Relaxed surfaces of Ba2Al7Si (P4mm)

Miller indices refer to the conventional cell with roughly a = 4.5 Å, c = 11.2 Å. A slab's termination, or an adsorbate's site, needn't be the most stable one. Unless it was free, the lattice is the bulk crystal's, which may come from another functional.

A (112) slab (28 Al, 8 Ba and 4 Si atoms), relaxed in r2SCAN with the first 20 atoms held:
40
Lattice="6.4948 0 0 0 12.7314 0 0 0 25.5718" pbc="T T F"
Al 3.247 4.954 10.697
Si 3.247 11.314 10.693
Al 1.624 2.881 11.354
Al 4.871 2.881 11.354
Ba 0 6.101 11.377
Al 1.624 9.334 11.406
Al 4.871 9.334 11.406
Ba 0 12.434 11.357
Al 3.247 0.81 12.014
Al 3.247 7.296 12.086
Al 0 3.298 13.49
Si 0 9.658 13.486
Al 1.624 1.224 14.147
Al 4.871 1.224 14.147
Ba 3.247 4.444 14.17
Al 1.624 7.677 14.199
Al 4.871 7.677 14.199
Ba 3.247 10.778 14.15
Al 0 11.885 14.807
Al 0 5.64 14.879
Al 0 6.189 8.019
Si 0 12.635 8.082
Ba 3.247 1.087 8.245
Ba 3.247 7.551 8.321
Al 1.762 4.288 8.618
Al 4.733 4.288 8.618
Al 1.665 10.791 8.676
Al 4.83 10.791 8.676
Al 0 2.303 9.034
Al 0 8.738 9.139
Si 3.247 8.242 16.382
Al 3.247 1.761 16.499
Al 1.732 6.212 16.83
Al 4.763 6.212 16.83
Al 1.455 12.541 16.895
Al 5.04 12.541 16.895
Ba 0 9.336 17.159
Ba 0 3.086 17.258
Al 3.247 10.668 17.533
Al 3.247 4.252 17.647

A (100) slab (21 Al, 6 Ba and 3 Si atoms), relaxed in r2SCAN with the first 10 atoms held:
30
Lattice="4.5925 0 0 0 10.9501 0 0 0 27.2813" pbc="T T F"
Al 2.296 2.791 12.493
Si 0 4.131 12.493
Al 0 6.721 12.493
Al 2.296 8.164 12.493
Ba 0 10.946 12.493
Al 2.296 1.385 14.789
Al 0 2.791 14.789
Ba 2.296 5.433 14.789
Al 0 8.164 14.789
Al 2.296 9.613 14.789
Ba 0 0.045 7.796
Al 2.296 2.848 7.919
Al 0 6.674 7.909
Al 2.296 8.065 7.98
Si 0 4.096 8.05
Al 2.296 1.345 10.174
Al 0 2.76 10.247
Al 0 8.133 10.196
Al 2.296 9.615 10.153
Ba 2.296 5.427 10.267
Ba 0 10.925 17.02
Al 2.296 2.771 17.086
Si 0 4.179 17.06
Al 0 6.731 17.12
Al 2.296 8.21 17.091
Al 0 2.691 19.15
Al 0 8.253 19.295
Al 2.296 1.382 19.361
Al 2.296 9.616 19.406
Ba 2.296 5.448 19.459

A (001) slab (14 Al, 4 Ba and 2 Si atoms), relaxed in r2SCAN with the first 6 atoms held:
20
Lattice="6.4948 0 0 0 6.4948 0 0 0 26.7501" pbc="T T F"
Al 3.247 0 12.08
Al 0 3.247 12.08
Ba 0 0 13.413
Ba 3.247 3.247 13.413
Al 3.247 0 14.803
Al 0 3.247 14.803
Ba 3.247 0 7.894
Al 0 0 9.113
Al 3.247 3.247 9.113
Al 1.593 1.654 10.589
Al 4.901 1.654 10.589
Al 1.593 4.841 10.589
Al 4.901 4.841 10.589
Al 1.679 1.568 16.241
Al 4.816 1.568 16.241
Al 1.679 4.926 16.241
Al 4.816 4.926 16.241
Si 0 0 17.562
Si 3.247 3.247 17.562
Ba 0 3.247 18.763

A (113) slab (35 Al, 10 Ba and 5 Si atoms), relaxed in r2SCAN with the first 19 atoms held:
50
Lattice="6.4948 0 0 3.2474 14.6566 0 0 0 27.6668" pbc="T T F"
Si 6.495 11.267 11.887
Al 4.871 9.187 12.209
Al 8.119 9.187 12.209
Al 6.495 7.058 12.488
Ba 3.247 12.24 12.752
Al 3.247 2.865 13.104
Al 1.624 0.703 13.355
Al 4.871 0.703 13.355
Al 6.495 13.202 13.608
Ba 6.495 3.86 13.99
Si 3.247 9.109 14.313
Al 1.624 7.028 14.636
Al 4.871 7.028 14.636
Al 3.247 4.899 14.914
Ba 6.495 10.081 15.179
Al 6.495 0.706 15.531
Al 4.871 13.201 15.781
Al 8.119 13.201 15.781
Al 3.247 11.043 16.034
Ba 6.495 1.594 7.789
Al 3.247 6.698 8.35
Al 3.247 2.776 8.489
Al 1.423 4.77 8.585
Al 5.071 4.77 8.585
Ba 6.495 8.021 8.946
Si 3.247 13.186 9.553
Al 4.92 11.196 9.796
Al 8.069 11.196 9.796
Al 3.247 9.085 9.88
Ba 6.495 14.263 10.176
Al 1.681 2.82 10.825
Al 4.814 2.82 10.825
Al 6.495 4.963 10.817
Al 6.495 0.635 11.106
Ba 3.247 5.975 11.622
Ba 3.247 1.738 16.286
Si 6.495 7.116 16.844
Al 1.571 4.971 17.075
Al 4.924 4.971 17.075
Al 6.495 2.785 17.262
Ba 3.247 8.072 17.9
Al 4.703 11.294 18.199
Al 8.287 11.294 18.199
Al 6.495 13.289 18.173
Al 6.495 9.319 18.46
Si 3.247 5.019 19.085
Ba 3.247 14.501 19.12
Al 1.832 2.953 19.17
Al 4.663 2.953 19.17
Al 3.247 0.854 19.769

A (103) slab (28 Al, 8 Ba and 4 Si atoms), relaxed in r2SCAN with the first 20 atoms held:
40
Lattice="4.5925 0 0 0 17.5991 0 0 0 25.8807" pbc="T T F"
Al 2.296 8.55 10.837
Al 0 17.286 10.757
Al 0 14.59 11.056
Al 2.296 5.878 11.165
Ba 0 3.215 11.506
Ba 2.296 11.991 11.476
Al 2.296 0.588 11.891
Si 0 9.383 11.886
Al 2.296 15.488 12.186
Al 0 6.752 12.266
Al 0 13.691 13.615
Al 2.296 4.954 13.694
Al 0 10.995 13.913
Al 2.296 2.282 14.023
Ba 2.296 8.396 14.334
Ba 0 17.219 14.363
Si 0 5.788 14.743
Al 2.296 14.592 14.749
Al 2.296 11.893 15.044
Al 0 3.157 15.123
Al 0 0.464 8.106
Al 0 3.048 8.154
Al 2.296 9.324 8.219
Al 2.296 11.859 8.227
Ba 0 6.733 8.503
Ba 2.296 15.472 8.48
Al 2.296 4.125 8.988
Si 0 12.901 9.051
Al 2.296 1.427 9.332
Al 0 10.237 9.375
Al 0 10.148 16.457
Al 2.296 1.413 16.557
Al 0 7.446 16.818
Al 2.296 16.33 16.949
Ba 2.296 4.848 17.36
Ba 0 13.716 17.389
Si 0 2.334 17.559
Al 2.296 8.525 17.656
Al 2.296 11.107 17.698
Al 0 17.453 17.681
